Relaxed surfaces of Sr3Lu4O9 (R3)

Miller indices refer to the conventional cell with roughly a = 5.9 Å, c = 24.7 Å. A slab's termination, or an adsorbate's site, needn't be the most stable one. Unless it was free, the lattice is the bulk crystal's, which may come from another functional.

A (01-12) slab (12 Lu, 27 O and 9 Sr atoms), relaxed in r2SCAN with the first 18 atoms held:
48
Lattice="5.8596 0 0 0 8.914 0 0 0 29.0405" pbc="T T F"
O 3.486 6.343 11.951
Sr 2.93 2.728 12.395
O 5.359 3.078 12.553
O 3.4 8.874 13.134
Sr 0 0.595 13.348
O 1.108 5.511 13.979
Lu 2.93 6.647 14.003
O 1.704 2.287 14.481
Lu 0 3.624 14.591
O 4.196 5.145 14.87
O 1.266 8.09 15.045
Lu 2.93 0.635 15.193
O 4.657 1.958 15.283
Lu 0 6.483 15.764
O 4.123 7.781 15.799
Sr 2.93 3.612 16.414
O 0.556 4.417 16.646
Sr 0 0.802 17.09
O 2.328 4.824 7.893
Sr 0.123 5.55 8.136
O 0.637 1.586 8.56
Sr 2.836 2.577 8.556
O 4.35 7.277 9.37
Lu 0.035 8.749 9.553
O 4.742 4.233 9.684
Lu 3.002 5.559 9.765
O 1.357 7.047 9.933
O 4.214 1.097 10.389
Lu 0.03 2.636 10.465
O 1.784 3.871 10.592
Lu 2.981 8.366 11.078
O 1.164 0.686 11.218
Sr 0.024 5.572 11.775
O 2.501 1.089 17.313
O 0.151 7.157 17.784
Sr 3.206 7.543 18.214
O 4.051 3.691 18.563
Lu 0.157 4.716 18.704
O 4.73 0.343 19.382
Lu 2.968 1.642 19.44
O 1.321 3.208 19.613
O 1.77 6.018 19.592
Lu 0.263 7.574 19.844
O 4.761 5.942 20.147
O 1.66 0.195 20.245
Lu 3.166 4.555 20.286
Sr 0.041 1.866 21.091
O 3.7 2.718 21.223

A (01-12) slab (12 Lu, 27 O and 9 Sr atoms), relaxed in r2SCAN with the first 16 atoms held:
48
Lattice="5.8596 0 0 0 8.914 0 0 0 28.9042" pbc="T T F"
O 0.471 1.886 12.395
Sr 2.93 2.521 12.61
O 4.038 7.436 13.241
Lu 0 8.573 13.264
O 4.634 4.213 13.742
Lu 2.93 5.55 13.852
O 1.266 7.071 14.132
O 4.196 1.102 14.307
Lu 0 2.56 14.454
O 1.727 3.884 14.545
Lu 2.93 8.409 15.025
O 1.193 0.793 15.061
Sr 0 5.538 15.675
O 3.486 6.343 15.907
Sr 2.93 2.728 16.351
O 5.359 3.078 16.509
O 3.557 3.433 7.799
Sr 5.807 4.279 8.001
Lu 2.965 1.676 8.816
O 1.283 0.409 8.863
O 1.509 6.014 8.857
Lu 0.106 7.562 9.225
O 4.314 0.122 9.404
Lu 2.896 4.591 9.604
O 1.236 3.073 9.655
O 4.643 5.846 9.67
Lu 0.003 1.461 10.373
O 4.064 2.711 10.457
Sr 2.989 7.496 10.94
O 0.503 8.106 11.233
Sr 5.853 4.807 11.674
O 2.467 5.097 11.73
O 3.337 0.001 17.094
Sr 0.032 0.561 17.38
O 1.086 5.686 17.808
Lu 2.99 6.753 17.967
O 1.764 2.331 18.441
Lu 0.035 3.622 18.556
O 4.219 5.176 18.758
O 1.398 8.109 19.238
Lu 3.013 0.677 19.327
O 4.762 2.014 19.334
Lu 0.057 6.417 19.54
O 4.409 7.933 19.557
Sr 2.88 3.684 20.429
O 0.684 4.623 20.461
Sr 0.169 0.773 20.937
O 2.379 1.446 21.19

A (02-27) slab (20 Lu, 45 O and 15 Sr atoms), relaxed in r2SCAN with the first 23 atoms held:
80
Lattice="5.8596 0 0 2.9298 20.3041 0 0 0 24.8546" pbc="T T F"
O 1.727 9.651 10.636
O 7.125 12.847 10.971
O 4.196 15.672 11.822
O 4.634 18.829 11.992
Sr 2.93 8.108 12.126
Sr 5.86 10.998 12.118
Lu 2.93 13.942 12.149
O 1.108 1.777 12.25
O 3.4 5.245 12.205
Lu 5.86 17.057 12.303
O 5.359 8.413 12.361
Lu 2.93 20.105 12.409
Lu 2.93 2.878 12.536
O 3.486 11.728 12.53
O 7.053 15.196 12.484
Sr 5.86 5.813 12.56
O 7.587 18.323 12.697
O 4.196 1.215 13.032
O 1.266 4.04 13.883
O 1.704 7.198 14.053
Lu 5.86 2.31 14.211
Sr 2.93 16.781 14.187
Sr 5.86 19.671 14.18
O 7.831 18.002 7.965
O 4.571 1.265 8.085
O 6.502 7.971 8.133
Lu 3.016 19.943 8.218
Lu 3.073 2.685 8.278
O 1.851 4.55 8.344
O 2.376 11.734 8.282
Sr 2.732 14.048 8.311
Lu 6.111 17.016 8.273
Sr 2.82 8.886 8.404
O 6.187 14.609 8.369
O 1.597 1.205 8.536
Lu 6.132 5.857 8.522
Sr 5.859 11.979 8.643
O 4.697 18.453 8.719
O 4.661 4.404 8.799
O 4.013 7.2 9.752
O 4.673 10.242 9.829
Sr 5.903 2.421 9.925
Lu 3.083 5.265 10.041
Lu 5.804 8.404 10.172
O 4.114 13.334 10.155
O 6.547 16.636 10.225
Sr 5.837 20.182 10.165
O 8.379 20.059 10.271
O 3.174 2.895 10.433
Lu 2.944 11.407 10.42
O 1.059 6.338 10.454
Sr 3.002 17.569 10.456
Lu 5.85 14.604 10.642
O 6.871 10.573 14.24
O 3.211 13.99 14.241
Lu 2.935 5.445 14.391
O 5.395 17.143 14.373
O 0.707 0.27 14.457
Lu 5.828 8.488 14.529
O 4.11 3.568 14.569
Lu 3.043 11.595 14.672
O 4.676 6.646 14.871
Sr 5.952 14.337 14.879
O 4.125 9.771 15.133
O 7.629 18.71 15.857
O 4.561 12.476 15.991
Sr 5.876 4.966 16.132
O 7.514 15.707 16.06
Lu 6.041 11.013 16.175
O 7.574 12.435 16.237
Sr 2.865 8.066 16.286
O 6.178 2.258 16.402
Sr 2.732 2.798 16.444
Lu 3.095 14.218 16.414
Lu 5.984 17.245 16.387
Lu 3.175 20.086 16.397
O 2.398 5.129 16.499
O 6.558 8.91 16.565
O 4.672 15.55 16.618
O 4.94 19.195 16.714

A (01-15) slab (12 Lu, 27 O and 9 Sr atoms), relaxed in r2SCAN with the first 16 atoms held:
48
Lattice="5.8596 0 0 2.9298 11.8129 0 0 0 25.4225" pbc="T T F"
O 4.657 3.298 11.243
Lu 5.86 5.102 11.27
O 6.967 7.076 11.458
Lu 2.93 8.11 11.931
O 3.4 10.498 12.019
O 4.196 6.386 12.13
Sr 5.86 1.519 12.441
Sr 5.86 10.995 12.468
O 2.429 1.777 12.725
Sr 2.93 4.366 12.938
O 6.416 5.012 13.47
Lu 5.86 7.259 13.482
O 7.126 9.019 13.461
O 4.123 8.435 14.03
O 4.634 0.286 14.18
Lu 2.93 10.299 14.176
O 2.046 7.218 7.636
Lu 3.091 8.959 7.716
O 7.744 10.573 8.049
O 3.616 2.078 8.496
O 4.792 10.063 8.481
Lu 6.09 11.788 8.573
Sr 5.787 3.001 8.857
O 5.327 5.55 9.223
Sr 6.165 7.886 9.208
Sr 2.95 5.757 9.306
O 1.272 0.898 9.804
O 3.026 8.57 9.836
Lu 3.083 10.916 9.964
O 4.089 0.067 10.491
O 1.721 3.964 10.535
Lu 2.913 2.196 10.596
O 4.665 11.473 14.816
Lu 2.923 1.433 14.876
O 3.999 3.6 14.95
Lu 5.957 4.418 15.451
O 5.8 6.722 15.58
O 1.299 2.699 15.764
Sr 5.918 9.674 16.088
O 8.299 9.904 16.229
Sr 3.308 7.56 16.273
Sr 5.817 0.626 16.578
O 3.657 1.531 16.925
Lu 3.141 3.652 16.914
O 1.948 5.454 16.976
O 4.89 4.726 17.436
Lu 6.04 6.413 17.688
O 5.085 8.215 17.788

A (10-17) slab (32 Lu, 72 O and 24 Sr atoms), relaxed in r2SCAN with the first 52 atoms held:
128
Lattice="11.7191 0 0 -2.9298 14.4296 0 0 0 27.0012" pbc="T T F"
O 0.556 12.303 11.633
O 6.416 12.303 11.633
Sr 2.93 4.09 11.747
Sr 8.789 4.09 11.747
Lu 0 14.372 11.782
Lu 5.86 14.372 11.782
Lu 0 10.125 11.96
Lu 5.86 10.125 11.96
Lu 0 5.899 12.109
Lu 5.86 5.899 12.109
O -0.501 8.017 12.05
O 5.359 8.017 12.05
Lu 0 1.625 12.325
Lu 5.86 1.625 12.325
O 0.471 3.742 12.32
O 6.33 3.742 12.32
Sr 2.93 7.787 12.358
Sr 8.789 7.787 12.358
Sr 2.93 11.902 12.369
Sr 8.789 11.902 12.369
O -1.822 14.102 12.886
O 4.038 14.102 12.886
O 1.704 9.727 13.241
O 7.563 9.727 13.241
O 4.196 0.463 13.437
O 10.055 0.463 13.437
O 4.196 5.438 13.501
O 10.055 5.438 13.501
O -1.203 10.439 13.737
O 4.657 10.439 13.737
O 1.193 6.107 13.966
O 7.053 6.107 13.966
O 0.556 2.037 14.534
O 6.416 2.037 14.534
Sr 0 8.254 14.647
Sr 5.86 8.254 14.647
Lu 0 4.107 14.682
Lu 5.86 4.107 14.682
Lu 2.93 14.289 14.86
Lu 8.789 14.289 14.86
Lu 2.93 10.063 15.009
Lu 8.789 10.063 15.009
O 2.429 12.181 14.951
O 8.288 12.181 14.951
Lu 2.93 5.789 15.225
Lu 8.789 5.789 15.225
O 3.4 7.906 15.22
O 9.26 7.906 15.22
Sr 2.93 1.636 15.269
Sr 8.789 1.636 15.269
Sr 0 11.951 15.258
Sr 5.86 11.951 15.258
Sr 8.321 13.705 7.878
O 7.233 11.635 7.999
O 10.819 1.654 8.144
O 5.033 1.834 8.202
O -1.724 11.956 8.168
O 3.759 11.882 8.408
O 3.503 7.966 8.561
O 9.208 8.058 8.621
Lu 8.699 10.282 8.854
Sr 3.07 14.24 8.895
O 2.464 3.87 9.01
O 8.367 3.873 9.026
Lu 2.99 10.028 8.986
Lu 2.979 5.946 9.13
Lu 8.846 5.958 9.117
Lu 3.201 1.744 9.179
Lu 9.03 1.75 9.172
Lu 5.729 11.877 9.373
O 5.902 14.017 9.376
Sr 0.143 3.294 9.527
Sr -0.24 7.983 9.532
Lu -0.148 11.965 9.481
O 0.546 14.01 9.496
Sr 5.995 3.452 9.587
Sr 5.789 7.902 9.568
O 0.996 10.094 9.64
O 6.933 9.903 10.038
O 4.659 5.594 10.243
O 10.547 5.633 10.201
O 7.193 1.417 10.609
O -1.671 10.621 10.561
O 1.484 1.47 10.715
O 1.71 6.34 10.71
O 7.584 6.255 10.719
O 4.093 10.321 10.669
O 10.002 1.993 11.026
O 4.192 2.065 11.021
O 4.103 3.777 15.786
O 10.039 3.782 15.865
O 4.705 13.956 16.05
O 7.336 4.399 16.136
O 1.43 4.324 16.192
O 1.13 9.749 16.241
O -1.198 13.943 16.202
O 7.043 9.711 16.278
O 4.594 0.209 16.605
O 10.596 0.187 16.7
O 4.098 10.311 16.806
O -1.755 10.39 16.78
O 3.378 6.154 17.407
O 9.224 6.212 17.394
Sr 0.067 2.393 17.523
Lu 2.905 8.272 17.548
Lu 8.737 8.296 17.538
Sr 8.642 12.337 17.474
Lu 3.273 3.998 17.74
Lu 9 4.056 17.747
Sr 2.888 12.355 17.683
O 8.466 1.974 17.769
Lu 0.068 14.251 17.822
O 2.478 1.918 17.937
Lu 5.659 14.208 17.946
Sr 6.044 1.932 18.017
Lu -0.066 9.933 18.09
Lu 5.8 9.903 18.099
O 6.331 12.085 18.076
O 0.384 12.159 18.193
O 1.137 8.211 18.572
O 7.001 8.184 18.608
O 5.011 3.996 18.818
O 10.774 4.081 18.811
O 3.795 14.181 18.829
O -1.537 8.65 18.943
Sr -0.471 6.488 18.975
Sr 5.422 6.455 18.997
O 4.333 8.588 18.967
